Rb2AgCrI6 (P-3m1)

Rb2AgCrI6 was modelled from Rb2LiCrI6 (P-3m1; itself a constructed crystal) by replacing Li by Ag.

Method
Structure relaxed by HSE06 in the program VASP. Also run on that structure: MS1 (VASP). Relaxed separately: r2SCAN (VASP) and the machine-learned potential SevenNet-l3i5.

Computing times, on virtual CPUs of a shared Intel Xeon server
Method | k-points | One run
HSE06 (VASP) | 2×2×2 | not given
r2SCAN (VASP) | 4×4×4 | not given
MS1 (VASP) | 4×4×4 | not given
mBJ (VASP) | 4×4×4 | not given
r2SCAN0 (VASP) | 2×2×2 | not given
SevenNet-l3i5 | n/a | under 1 s on 1 CPU
PBEsol+DMFT (w2dynamics) | 4×6×6 | 9.2 min on 8 CPUs
One run is the wall time to compute the 10-atom cell from scratch, at fixed geometry with those k-points, plus any analysis of its bands, orbitals and charges, which differs between methods. Semilocal runs correct the energies, forces and stresses of HSE06 (VASP) for a coarse k-mesh, and a single run's time leaves them out. DMFT's k-points and times are for primitive cells, which can have fewer atoms, and one run covers its bands and all the iterations of its loop.

Spin-orbit coupling is left out of the properties listed below, though the crystal holds I. The formation energy's elemental references include the I2 molecule. MS1 is a meta-GGA “made simple”, with one fitted parameter. MS1 typically makes a semiconductor's gap 0.6 eV too narrow. The HSE06 k-mesh is coarse, which can put its gap about 0.1 eV off. The spins were started parallel, and another order may lie lower.

Structure
The crystal is trigonal (P-3m1). Its primitive cell in POSCAR format:
Rb2AgCrI6
1.0
-4.064 -7.039 0
8.1279 0 0
0 0 7.3307
Ag Cr Rb I
1 1 2 6
Direct
0 0 0
0 0 0.5
0.3333 0.6667 0.3145
0.6667 0.3333 0.6855
0.1595 0.8405 0.7197
0.8405 0.1595 0.2803
0.1595 0.319 0.7197
0.8405 0.681 0.2803
0.681 0.8405 0.7197
0.319 0.1595 0.2803

Cr has 6 I at 2.76 Å; Ag has 6 I at 3.04 Å.

Properties
Property | HSE06 | r2SCAN | SevenNet-l3i5 | MS1
Band gap (eV) | 1.69 | 0.85 | n/a | 1.32
Formation energy (eV/atom) | −1.058 | −1.131 | −0.917 | n/a
Spin moment per atom (μB) | 0.30 | 0.30 | n/a | 0.30
Volume per atom (Å³) | 41.94 | 40.48 | 42.56 | n/a
Harmonic-mean electron mass (m_e) | n/a | n/a | n/a | 1.162

In HSE06 the conduction edge is mainly Cr d. r2SCAN0 typically makes a semiconductor's gap 0.7 eV too wide. The hybrid r2SCAN0 in the program VASP disagrees on the band gap, giving 2.47 eV. Dynamical mean-field theory (PBEsol+DMFT in w2dynamics; U = 5.7 eV and J = 0.7 eV on Cr d; a static U of 3 eV on I p) describes the paramagnet at 600 K. Such results depend on U and J, and a gap is typically 0.6 eV off. The paramagnet is an insulator, whose states are 1% Cr d just below the gap and 45% just above. It has a gap of about 1.0 eV and unscreened d moments of up to 3.4 μB.

Stability
At 0 K, SevenNet-l3i5 finds a vibration that is very soft or unstable.